Relaxed structures from a DFT study of acetone adsorbed on TiN(111), with a full layer of O in the places of the next N

They can include metastable forms and reference structures, such as a clean host or a free molecule. Learned potentials proposed many of the starting structures, and made any amorphous part.

A slab (C3H6N36O25Ti48), relaxed in r2SCAN+rVV10 with the first 48 atoms held:
118
Lattice="10.3475 0 0 -5.1737 8.9612 0 0 0 30" pbc="T T F"
O 1.725 0 5
O 6.898 0 5
O -0.862 1.494 5
O 4.311 1.494 5
O 1.725 2.987 5
O 6.898 2.987 5
O -0.862 4.481 5
O 4.311 4.481 5
O -3.449 5.974 5
O 1.725 5.974 5
O -0.862 7.468 5
O 4.311 7.468 5
Ti 3.449 0 5.95
Ti 8.623 0 5.95
Ti 0.862 1.494 5.95
Ti 6.036 1.494 5.95
Ti -1.725 2.987 5.95
Ti 3.449 2.987 5.95
Ti 0.862 4.481 5.95
Ti 6.036 4.481 5.95
Ti -1.725 5.974 5.95
Ti 3.449 5.974 5.95
Ti -4.311 7.468 5.95
Ti 0.862 7.468 5.95
N 0 0 7.17
N 5.174 0 7.17
N 2.587 1.494 7.17
N 7.761 1.494 7.17
N 0 2.987 7.17
N 5.174 2.987 7.17
N -2.587 4.481 7.17
N 2.587 4.481 7.17
N 0 5.974 7.17
N 5.174 5.974 7.17
N -2.587 7.468 7.17
N 2.587 7.468 7.17
Ti 1.725 0 8.389
Ti 6.898 0 8.389
Ti -0.862 1.494 8.389
Ti 4.311 1.494 8.389
Ti 1.725 2.987 8.389
Ti 6.898 2.987 8.389
Ti -0.862 4.481 8.389
Ti 4.311 4.481 8.389
Ti -3.449 5.974 8.389
Ti 1.725 5.974 8.389
Ti -0.862 7.468 8.389
Ti 4.311 7.468 8.389
N 8.629 0.002 9.614
N 0.861 1.488 9.617
N 6.037 1.495 9.617
N -1.717 2.977 9.595
N 3.456 2.999 9.595
N 0.863 4.483 9.617
N 6.036 4.488 9.614
N -1.726 5.981 9.614
N 3.456 5.978 9.613
N -4.309 7.47 9.606
N 0.848 7.469 9.595
N -1.73 8.958 9.617
Ti 2.608 1.532 10.784
Ti 7.782 1.498 10.832
Ti -0.009 2.972 10.824
Ti 5.163 3.013 10.824
Ti -2.564 4.448 10.784
Ti 2.611 4.484 10.824
Ti -0.009 5.997 10.834
Ti 2.546 7.471 10.781
Ti -0.012 8.945 10.825
Ti 5.202 6.022 10.878
Ti -2.635 7.471 10.879
Ti -5.146 8.92 10.876
N 1.751 0.044 12.024
N -3.421 5.936 12.021
N 4.263 7.473 12.016
N -0.864 1.502 12.057
N 4.31 1.506 12.056
N 1.736 2.993 12.055
N 6.909 2.984 12.056
N -0.862 4.472 12.061
N 4.31 4.477 12.053
N 1.716 5.981 12.054
N -0.857 7.471 12.06
N 1.717 8.958 12.058
Ti 3.414 0.004 13.216
Ti 0.884 1.465 13.212
Ti 6.063 4.512 13.197
Ti -1.757 5.982 13.215
Ti 3.466 6.011 13.189
Ti 3.475 8.935 13.21
Ti 6.049 1.502 13.332
Ti 0.866 4.495 13.329
Ti -1.716 3.009 13.369
Ti 3.45 2.988 13.37
Ti 0.872 7.484 13.358
O 5.187 0.007 14.228
O 2.588 1.502 14.242
O 7.755 1.505 14.227
O -0.001 2.999 14.227
O 5.165 2.978 14.231
O 2.585 4.473 14.236
O 7.758 4.479 14.244
O 0.017 5.975 14.229
O 2.589 7.468 14.251
O 10.332 0.024 14.365
O 5.159 5.951 14.352
O -2.55 7.471 14.391
Ti 6.036 7.461 14.823
H 3.202 6.868 16.339
H 4.045 5.367 16.564
O 5.806 7.427 16.773
C 3.737 6.276 17.095
C 4.931 7.004 17.572
H 3.066 6.018 17.91
C 5.128 7.258 19.02
H -4.285 7.779 19.205
H 4.287 7.847 19.399
H 5.104 6.31 19.566

A slab (C3H6N36O25Ti48), relaxed in r2SCAN+rVV10 with the first 48 atoms held:
118
Lattice="10.3475 0 0 -5.1737 8.9612 0 0 0 30" pbc="T T F"
O 1.725 0 5
O 6.898 0 5
O -0.862 1.494 5
O 4.311 1.494 5
O 1.725 2.987 5
O 6.898 2.987 5
O -0.862 4.481 5
O 4.311 4.481 5
O -3.449 5.974 5
O 1.725 5.974 5
O -0.862 7.468 5
O 4.311 7.468 5
Ti 3.449 0 5.95
Ti 8.623 0 5.95
Ti 0.862 1.494 5.95
Ti 6.036 1.494 5.95
Ti -1.725 2.987 5.95
Ti 3.449 2.987 5.95
Ti 0.862 4.481 5.95
Ti 6.036 4.481 5.95
Ti -1.725 5.974 5.95
Ti 3.449 5.974 5.95
Ti -4.311 7.468 5.95
Ti 0.862 7.468 5.95
N 0 0 7.17
N 5.174 0 7.17
N 2.587 1.494 7.17
N 7.761 1.494 7.17
N 0 2.987 7.17
N 5.174 2.987 7.17
N -2.587 4.481 7.17
N 2.587 4.481 7.17
N 0 5.974 7.17
N 5.174 5.974 7.17
N -2.587 7.468 7.17
N 2.587 7.468 7.17
Ti 1.725 0 8.389
Ti 6.898 0 8.389
Ti -0.862 1.494 8.389
Ti 4.311 1.494 8.389
Ti 1.725 2.987 8.389
Ti 6.898 2.987 8.389
Ti -0.862 4.481 8.389
Ti 4.311 4.481 8.389
Ti -3.449 5.974 8.389
Ti 1.725 5.974 8.389
Ti -0.862 7.468 8.389
Ti 4.311 7.468 8.389
N 3.447 0.005 9.614
N 8.629 0.003 9.616
N 0.862 1.493 9.606
N 6.023 1.494 9.595
N -1.719 2.987 9.614
N 3.445 2.983 9.614
N 0.861 4.474 9.614
N 6.038 4.484 9.618
N -1.718 5.963 9.596
N 3.458 5.99 9.594
N -4.312 7.475 9.616
N 0.864 7.471 9.618
Ti 5.164 0.021 10.833
Ti 7.719 1.494 10.787
Ti 5.164 2.97 10.824
Ti -2.564 4.482 10.834
Ti 2.61 4.521 10.776
Ti -0.01 5.957 10.824
Ti 5.163 5.999 10.832
Ti -2.567 7.432 10.786
Ti 2.614 7.47 10.833
Ti 0.027 0.046 10.887
Ti 2.537 1.497 10.871
Ti 0.028 2.945 10.873
N 9.437 1.495 12.023
N 1.75 3.033 12.01
N -3.424 8.919 12.022
N 6.893 0.008 12.062
N 4.32 1.494 12.053
N 6.889 2.983 12.062
N -0.866 4.488 12.055
N 4.311 4.495 12.052
N -3.439 5.973 12.062
N 1.737 5.981 12.053
N -0.861 7.457 12.061
N 4.312 7.467 12.066
Ti 3.413 0.007 13.204
Ti 8.646 0.037 13.221
Ti -1.7 2.959 13.206
Ti 3.417 2.999 13.185
Ti 0.889 4.458 13.193
Ti -4.291 7.505 13.221
Ti 6.053 4.491 13.326
Ti 0.863 7.488 13.328
Ti 6.05 1.512 13.371
Ti -1.715 5.995 13.372
Ti 3.454 5.98 13.368
O 5.182 0.004 14.229
O 7.758 1.497 14.247
O 5.172 2.991 14.237
O -2.588 4.49 14.229
O 0.003 5.978 14.233
O 5.165 5.957 14.236
O 2.576 7.449 14.237
O -2.582 7.468 14.246
O 2.606 1.503 14.343
O 2.588 4.476 14.253
O -0.002 3.007 14.35
O 5.165 8.945 14.41
Ti 0.871 1.505 14.855
H 3.772 3.169 16.352
H 1.637 5.031 16.558
O 1.182 1.954 16.743
H 0.081 4.219 16.871
C 1.821 2.996 17.07
C 1.12 4.293 17.182
C 3.277 2.91 17.302
H 3.578 1.896 17.557
H 3.614 3.637 18.04
H 1.19 4.655 18.213

A slab (C3H6N36O25Ti48), relaxed in r2SCAN+rVV10 with the first 48 atoms held:
118
Lattice="10.3475 0 0 -5.1737 8.9612 0 0 0 30" pbc="T T F"
O 1.725 0 5
O 6.898 0 5
O -0.862 1.494 5
O 4.311 1.494 5
O 1.725 2.987 5
O 6.898 2.987 5
O -0.862 4.481 5
O 4.311 4.481 5
O -3.449 5.974 5
O 1.725 5.974 5
O -0.862 7.468 5
O 4.311 7.468 5
Ti 3.449 0 5.95
Ti 8.623 0 5.95
Ti 0.862 1.494 5.95
Ti 6.036 1.494 5.95
Ti -1.725 2.987 5.95
Ti 3.449 2.987 5.95
Ti 0.862 4.481 5.95
Ti 6.036 4.481 5.95
Ti -1.725 5.974 5.95
Ti 3.449 5.974 5.95
Ti -4.311 7.468 5.95
Ti 0.862 7.468 5.95
N 0 0 7.17
N 5.174 0 7.17
N 2.587 1.494 7.17
N 7.761 1.494 7.17
N 0 2.987 7.17
N 5.174 2.987 7.17
N -2.587 4.481 7.17
N 2.587 4.481 7.17
N 0 5.974 7.17
N 5.174 5.974 7.17
N -2.587 7.468 7.17
N 2.587 7.468 7.17
Ti 1.725 0 8.389
Ti 6.898 0 8.389
Ti -0.862 1.494 8.389
Ti 4.311 1.494 8.389
Ti 1.725 2.987 8.389
Ti 6.898 2.987 8.389
Ti -0.862 4.481 8.389
Ti 4.311 4.481 8.389
Ti -3.449 5.974 8.389
Ti 1.725 5.974 8.389
Ti -0.862 7.468 8.389
Ti 4.311 7.468 8.389
N 8.629 0.002 9.612
N 0.863 1.488 9.616
N 6.036 1.495 9.618
N -1.717 2.977 9.595
N 3.457 3 9.595
N 0.862 4.483 9.618
N 6.036 4.487 9.615
N -1.727 5.98 9.615
N 3.456 5.977 9.613
N -4.308 7.469 9.606
N 0.846 7.468 9.595
N -1.729 8.957 9.617
Ti 2.611 1.532 10.785
Ti 7.783 1.497 10.832
Ti -0.009 2.969 10.824
Ti 5.164 3.011 10.828
Ti -2.563 4.447 10.787
Ti 2.612 4.483 10.826
Ti -0.01 5.996 10.838
Ti 2.544 7.47 10.778
Ti -0.011 8.943 10.83
Ti 5.201 6.022 10.877
Ti -2.635 7.471 10.882
Ti -5.145 8.92 10.872
N 1.752 0.044 12.023
N -3.42 5.934 12.022
N 4.261 7.471 12.009
N -0.864 1.503 12.054
N 4.309 1.505 12.059
N 1.736 2.994 12.056
N 6.909 2.984 12.059
N -0.863 4.473 12.064
N 4.311 4.476 12.056
N 1.715 5.983 12.055
N -0.858 7.47 12.064
N 1.715 8.957 12.057
Ti 3.416 0.005 13.22
Ti 0.887 1.467 13.204
Ti 6.06 4.518 13.203
Ti -1.759 5.986 13.223
Ti 3.464 6.013 13.189
Ti 3.468 8.934 13.191
Ti 6.045 1.505 13.327
Ti 0.859 4.494 13.326
Ti -1.721 3.005 13.371
Ti 3.449 2.993 13.38
Ti 0.87 7.484 13.36
O 5.189 0.005 14.234
O 2.587 1.503 14.243
O 7.759 1.494 14.235
O -0.002 2.993 14.229
O 5.166 2.979 14.232
O 2.583 4.478 14.237
O 7.758 4.477 14.246
O 0.017 5.975 14.234
O 10.334 0.014 14.348
O 5.162 5.968 14.346
O 2.593 7.468 14.256
O -2.561 7.471 14.41
Ti 6.03 7.472 14.856
H 2.817 6.123 16.431
H 2.928 8.894 16.407
O 5.509 7.473 16.748
H 4.252 5.33 17.113
C 4.289 7.462 17.087
C 3.576 6.174 17.223
H 9.439 0.617 17.341
C 3.575 8.741 17.282
H 2.915 8.697 18.15
H 3.035 6.129 18.171

A slab (C3H6N36O25Ti48), relaxed in r2SCAN+rVV10 with the first 48 atoms held:
118
Lattice="10.3475 0 0 -5.1737 8.9612 0 0 0 30" pbc="T T F"
O 1.725 0 5
O 6.898 0 5
O -0.862 1.494 5
O 4.311 1.494 5
O 1.725 2.987 5
O 6.898 2.987 5
O -0.862 4.481 5
O 4.311 4.481 5
O -3.449 5.974 5
O 1.725 5.974 5
O -0.862 7.468 5
O 4.311 7.468 5
Ti 3.449 0 5.95
Ti 8.623 0 5.95
Ti 0.862 1.494 5.95
Ti 6.036 1.494 5.95
Ti -1.725 2.987 5.95
Ti 3.449 2.987 5.95
Ti 0.862 4.481 5.95
Ti 6.036 4.481 5.95
Ti -1.725 5.974 5.95
Ti 3.449 5.974 5.95
Ti -4.311 7.468 5.95
Ti 0.862 7.468 5.95
N 0 0 7.17
N 5.174 0 7.17
N 2.587 1.494 7.17
N 7.761 1.494 7.17
N 0 2.987 7.17
N 5.174 2.987 7.17
N -2.587 4.481 7.17
N 2.587 4.481 7.17
N 0 5.974 7.17
N 5.174 5.974 7.17
N -2.587 7.468 7.17
N 2.587 7.468 7.17
Ti 1.725 0 8.389
Ti 6.898 0 8.389
Ti -0.862 1.494 8.389
Ti 4.311 1.494 8.389
Ti 1.725 2.987 8.389
Ti 6.898 2.987 8.389
Ti -0.862 4.481 8.389
Ti 4.311 4.481 8.389
Ti -3.449 5.974 8.389
Ti 1.725 5.974 8.389
Ti -0.862 7.468 8.389
Ti 4.311 7.468 8.389
N 8.629 0.002 9.614
N 0.862 1.488 9.617
N 6.037 1.494 9.618
N -1.715 2.975 9.595
N 3.456 2.999 9.593
N 0.862 4.482 9.618
N 6.036 4.487 9.613
N -1.726 5.981 9.614
N 3.455 5.978 9.613
N -4.31 7.471 9.605
N 0.847 7.47 9.595
N -1.729 8.958 9.617
Ti 2.61 1.534 10.788
Ti 7.784 1.498 10.836
Ti -0.009 2.968 10.831
Ti 5.162 3.01 10.823
Ti -2.563 4.446 10.784
Ti 2.612 4.482 10.823
Ti -0.009 5.997 10.836
Ti 2.545 7.471 10.784
Ti -0.012 8.944 10.831
Ti 5.202 6.023 10.874
Ti -2.637 7.471 10.879
Ti -5.146 8.92 10.879
N 1.75 0.045 12.025
N 4.309 4.476 12.048
N -3.419 5.935 12.014
N 4.262 7.475 12.014
N -0.863 1.5 12.063
N 4.311 1.506 12.058
N 1.735 2.993 12.058
N 6.911 2.982 12.054
N -0.863 4.472 12.063
N 1.713 5.983 12.055
N -0.857 7.47 12.063
N 1.718 8.956 12.063
Ti 3.414 0.007 13.215
Ti 0.886 1.466 13.215
Ti 6.064 4.509 13.181
Ti -1.758 5.982 13.214
Ti 3.46 6.013 13.181
Ti 3.472 8.936 13.214
Ti 6.046 1.505 13.323
Ti 0.867 4.495 13.323
Ti -1.714 3.005 13.376
Ti 3.448 2.986 13.365
Ti 0.873 7.486 13.377
O 5.184 0.005 14.232
O 2.592 1.502 14.246
O 7.755 1.506 14.231
O -0.001 2.999 14.232
O 5.168 2.989 14.243
O 2.592 4.478 14.243
O 7.754 4.479 14.248
O 0.013 5.976 14.231
O 2.589 7.46 14.249
O 5.167 5.961 14.322
O -0.006 0.018 14.39
O -2.571 7.47 14.39
Ti 6.03 7.46 14.855
H 3.288 5.428 16.342
H 5.594 4.015 16.354
O 5.762 7.029 16.767
H 7.012 4.854 17.026
C 5.177 5.944 17.054
C 5.945 4.688 17.151
C 3.712 5.923 17.231
H 3.298 6.927 17.294
H 5.728 4.178 18.093
H 3.422 5.309 18.085

A slab (C3H6N36O25Ti48), relaxed in r2SCAN+rVV10 with the first 48 atoms held:
118
Lattice="10.3475 0 0 -5.1737 8.9612 0 0 0 30" pbc="T T F"
O 1.725 0 5
O 6.898 0 5
O -0.862 1.494 5
O 4.311 1.494 5
O 1.725 2.987 5
O 6.898 2.987 5
O -0.862 4.481 5
O 4.311 4.481 5
O -3.449 5.974 5
O 1.725 5.974 5
O -0.862 7.468 5
O 4.311 7.468 5
Ti 3.449 0 5.95
Ti 8.623 0 5.95
Ti 0.862 1.494 5.95
Ti 6.036 1.494 5.95
Ti -1.725 2.987 5.95
Ti 3.449 2.987 5.95
Ti 0.862 4.481 5.95
Ti 6.036 4.481 5.95
Ti -1.725 5.974 5.95
Ti 3.449 5.974 5.95
Ti -4.311 7.468 5.95
Ti 0.862 7.468 5.95
N 0 0 7.17
N 5.174 0 7.17
N 2.587 1.494 7.17
N 7.761 1.494 7.17
N 0 2.987 7.17
N 5.174 2.987 7.17
N -2.587 4.481 7.17
N 2.587 4.481 7.17
N 0 5.974 7.17
N 5.174 5.974 7.17
N -2.587 7.468 7.17
N 2.587 7.468 7.17
Ti 1.725 0 8.389
Ti 6.898 0 8.389
Ti -0.862 1.494 8.389
Ti 4.311 1.494 8.389
Ti 1.725 2.987 8.389
Ti 6.898 2.987 8.389
Ti -0.862 4.481 8.389
Ti 4.311 4.481 8.389
Ti -3.449 5.974 8.389
Ti 1.725 5.974 8.389
Ti -0.862 7.468 8.389
Ti 4.311 7.468 8.389
N 3.451 0.001 9.609
N 8.624 0.002 9.611
N 0.863 1.495 9.61
N 6.037 1.496 9.612
N -1.724 2.99 9.608
N 3.449 2.989 9.605
N 0.862 4.482 9.611
N 6.037 4.482 9.612
N -1.723 5.975 9.612
N 3.45 5.975 9.609
N -4.309 7.467 9.605
N 0.864 7.47 9.605
Ti 2.592 1.5 10.82
Ti 7.767 1.502 10.822
Ti -0.005 2.989 10.819
Ti 5.167 2.99 10.815
Ti -2.581 4.478 10.822
Ti 2.592 4.478 10.821
Ti 0.006 5.985 10.816
Ti 5.177 5.983 10.823
Ti -2.592 7.472 10.822
Ti 2.583 7.469 10.82
Ti -5.167 8.955 10.812
Ti 0.005 8.958 10.821
N 1.725 -0.001 12.055
N 6.896 0 12.056
N -0.866 1.505 12.058
N 4.312 1.499 12.058
N 1.73 2.991 12.054
N 6.908 2.99 12.065
N -0.866 4.476 12.066
N 4.312 4.481 12.059
N -3.449 5.978 12.058
N 1.724 5.979 12.057
N -0.858 7.469 12.059
N 4.316 7.47 12.056
Ti 3.455 0.014 13.291
Ti 8.632 0.003 13.269
Ti 0.875 1.496 13.268
Ti 6.037 1.505 13.287
Ti 3.453 2.999 13.321
Ti 0.871 4.499 13.284
Ti 6.031 4.496 13.29
Ti -1.715 5.997 13.293
Ti 3.454 5.986 13.292
Ti -4.306 7.482 13.316
Ti 0.871 7.482 13.322
Ti -1.72 3.003 13.397
O 0.001 0.003 14.232
O 5.177 0 14.231
O 2.588 1.498 14.231
O 7.763 1.49 14.22
O 0.007 2.984 14.218
O 5.171 2.988 14.226
O -2.589 4.487 14.221
O 2.587 4.479 14.231
O 0.003 5.978 14.227
O 5.175 5.982 14.231
O -2.59 7.471 14.231
O 2.586 7.47 14.232
H 0.913 1.211 16.634
H 3.893 8.807 16.616
O -1.679 2.932 16.681
H 7.54 0.691 16.999
C -1.065 1.942 17.02
H 0.827 2.954 17.023
C 8.599 0.617 17.235
C 0.423 1.97 17.251
H 8.728 0.301 18.274
H 0.642 1.709 18.29

A slab (C3H6N36O25Ti48), relaxed in rev-vdW-DF2 with the first 48 atoms held:
118
Lattice="10.362 0 0 -5.181 8.9737 0 0 0 30.042" pbc="T T F"
O 1.727 0 5.007
O 6.908 0 5.007
O -0.863 1.496 5.007
O 4.317 1.496 5.007
O 1.727 2.991 5.007
O 6.908 2.991 5.007
O -0.863 4.487 5.007
O 4.317 4.487 5.007
O -3.454 5.982 5.007
O 1.727 5.982 5.007
O -0.863 7.479 5.007
O 4.317 7.479 5.007
Ti 3.454 0 5.958
Ti 8.635 0 5.958
Ti 0.863 1.496 5.958
Ti 6.045 1.496 5.958
Ti -1.727 2.991 5.958
Ti 3.454 2.991 5.958
Ti 0.863 4.487 5.958
Ti 6.045 4.487 5.958
Ti -1.727 5.982 5.958
Ti 3.454 5.982 5.958
Ti -4.317 7.479 5.958
Ti 0.863 7.479 5.958
N 0 0 7.18
N 5.181 0 7.18
N 2.591 1.496 7.18
N 7.772 1.496 7.18
N 0 2.991 7.18
N 5.181 2.991 7.18
N -2.591 4.487 7.18
N 2.591 4.487 7.18
N 0 5.982 7.18
N 5.181 5.982 7.18
N -2.591 7.479 7.18
N 2.591 7.479 7.18
Ti 1.727 0 8.401
Ti 6.908 0 8.401
Ti -0.863 1.496 8.401
Ti 4.317 1.496 8.401
Ti 1.727 2.991 8.401
Ti 6.908 2.991 8.401
Ti -0.863 4.487 8.401
Ti 4.317 4.487 8.401
Ti -3.454 5.982 8.401
Ti 1.727 5.982 8.401
Ti -0.863 7.479 8.401
Ti 4.317 7.479 8.401
N 8.642 0.002 9.627
N 0.862 1.49 9.629
N 6.045 1.498 9.63
N -1.719 2.981 9.609
N 3.461 3.004 9.608
N 0.864 4.489 9.629
N 6.044 4.494 9.626
N -1.729 5.989 9.627
N 3.461 5.986 9.626
N -4.315 7.48 9.619
N 0.85 7.48 9.608
N -1.732 8.97 9.629
Ti 2.611 1.533 10.799
Ti 7.791 1.501 10.847
Ti -0.008 2.978 10.84
Ti 5.171 3.014 10.84
Ti -2.569 4.456 10.799
Ti 2.612 4.49 10.839
Ti -0.008 6.003 10.849
Ti 2.552 7.482 10.797
Ti -0.01 8.96 10.841
Ti 5.207 6.027 10.889
Ti -2.635 7.481 10.89
Ti -5.155 8.936 10.887
N 1.752 0.041 12.041
N -3.428 5.947 12.037
N 4.272 7.484 12.031
N -0.865 1.503 12.073
N 4.317 1.506 12.072
N 1.737 2.997 12.071
N 6.918 2.989 12.071
N -0.863 4.48 12.076
N 4.317 4.483 12.068
N 1.719 5.989 12.069
N -0.859 7.481 12.075
N 1.72 8.972 12.073
Ti 3.419 0.005 13.235
Ti 0.887 1.468 13.23
Ti 6.073 4.518 13.215
Ti -1.76 5.988 13.233
Ti 3.469 6.021 13.206
Ti 3.478 8.945 13.227
Ti 0.868 4.5 13.348
Ti 6.057 1.504 13.352
Ti -1.718 3.009 13.381
Ti 3.456 2.994 13.382
Ti 0.871 7.493 13.37
O 5.193 0.006 14.255
O 2.592 1.502 14.267
O 7.768 1.505 14.254
O -0.001 3.001 14.254
O 5.174 2.985 14.258
O 2.59 4.482 14.262
O 7.768 4.487 14.269
O 0.015 5.984 14.256
O 2.594 7.478 14.275
O 10.348 0.02 14.39
O 5.168 5.965 14.376
O -2.556 7.481 14.417
Ti 6.043 7.472 14.877
H 3.172 6.897 16.413
H 4.017 5.379 16.619
O 5.807 7.435 16.831
C 3.72 6.294 17.163
C 4.925 7.015 17.639
H 3.049 6.029 17.988
C 5.131 7.269 19.091
H -4.284 7.787 19.274
H 4.292 7.869 19.482
H 5.107 6.315 19.644

A slab (C3H6N36O25Ti48), relaxed in vdW-DF2 with the first 48 atoms held:
118
Lattice="10.6041 0 0 -5.3021 9.1834 0 0 0 30.744" pbc="T T F"
O 1.768 0 5.124
O 7.069 0 5.124
O -0.883 1.531 5.124
O 4.418 1.531 5.124
O 1.768 3.061 5.124
O 7.069 3.061 5.124
O -0.883 4.592 5.124
O 4.418 4.592 5.124
O -3.535 6.122 5.124
O 1.768 6.122 5.124
O -0.883 7.653 5.124
O 4.418 7.653 5.124
Ti 3.534 0 6.098
Ti 8.837 0 6.098
Ti 0.883 1.531 6.098
Ti 6.186 1.531 6.098
Ti -1.768 3.061 6.098
Ti 3.534 3.061 6.098
Ti 0.883 4.592 6.098
Ti 6.186 4.592 6.098
Ti -1.768 6.122 6.098
Ti 3.534 6.122 6.098
Ti -4.418 7.653 6.098
Ti 0.883 7.653 6.098
N 0 0 7.348
N 5.302 0 7.348
N 2.651 1.531 7.348
N 7.953 1.531 7.348
N 0 3.061 7.348
N 5.302 3.061 7.348
N -2.651 4.592 7.348
N 2.651 4.592 7.348
N 0 6.122 7.348
N 5.302 6.122 7.348
N -2.651 7.653 7.348
N 2.651 7.653 7.348
Ti 1.768 0 8.597
Ti 7.069 0 8.597
Ti -0.883 1.531 8.597
Ti 4.418 1.531 8.597
Ti 1.768 3.061 8.597
Ti 7.069 3.061 8.597
Ti -0.883 4.592 8.597
Ti 4.418 4.592 8.597
Ti -3.535 6.122 8.597
Ti 1.768 6.122 8.597
Ti -0.883 7.653 8.597
Ti 4.418 7.653 8.597
N -1.759 3.051 9.827
N 3.541 3.073 9.826
N 3.538 6.126 9.85
N -4.416 7.655 9.836
N 0.869 7.655 9.827
N 8.84 0.002 9.851
N 0.883 1.527 9.853
N 6.186 1.532 9.857
N 0.883 4.593 9.857
N 6.186 4.596 9.85
N -1.768 6.126 9.851
N -1.771 9.181 9.853
Ti 7.983 1.544 11.101
Ti 2.681 1.584 11.058
Ti -0.02 3.04 11.094
Ti 5.279 3.089 11.092
Ti -2.622 4.545 11.056
Ti 2.684 4.586 11.091
Ti -0.007 6.157 11.103
Ti 5.34 6.187 11.15
Ti 2.595 7.656 11.053
Ti -5.266 9.126 11.149
Ti -0.012 9.155 11.095
Ti -2.718 7.655 11.153
N 1.8 0.055 12.303
N 7.083 3.061 12.35
N 4.418 4.59 12.348
N -3.501 6.073 12.3
N 1.759 6.134 12.348
N 4.356 7.657 12.294
N -0.885 1.536 12.354
N 4.413 1.545 12.351
N 1.782 3.065 12.351
N -0.889 4.58 12.356
N -0.88 7.656 12.357
N 1.758 9.174 12.353
Ti 0.897 1.484 13.527
Ti 6.206 4.636 13.511
Ti -1.809 6.142 13.528
Ti 3.565 6.162 13.504
Ti -1.815 9.171 13.532
Ti 3.575 9.155 13.524
Ti 6.196 1.54 13.621
Ti 0.888 4.604 13.62
Ti -1.762 3.084 13.787
Ti 3.529 3.053 13.785
Ti 0.898 7.669 13.776
O 2.654 1.542 14.586
O 7.952 1.553 14.565
O -0.012 3.074 14.568
O 5.284 3.055 14.568
O 2.655 4.577 14.573
O 7.953 4.586 14.587
O 0.024 6.133 14.566
O 2.648 7.653 14.592
O 0.019 9.181 14.568
O 5.303 6.131 14.69
O -2.645 7.656 14.733
O 5.303 9.176 14.7
Ti 6.185 7.643 15.268
H 3.277 7.091 16.897
H 4.104 5.562 17.065
O 5.938 7.599 17.249
C 3.831 6.471 17.613
C 5.065 7.181 18.08
H 3.18 6.208 18.445
C 5.307 7.418 19.542
H -4.352 7.93 19.703
H 4.488 8.012 19.961
H 5.303 6.464 20.08
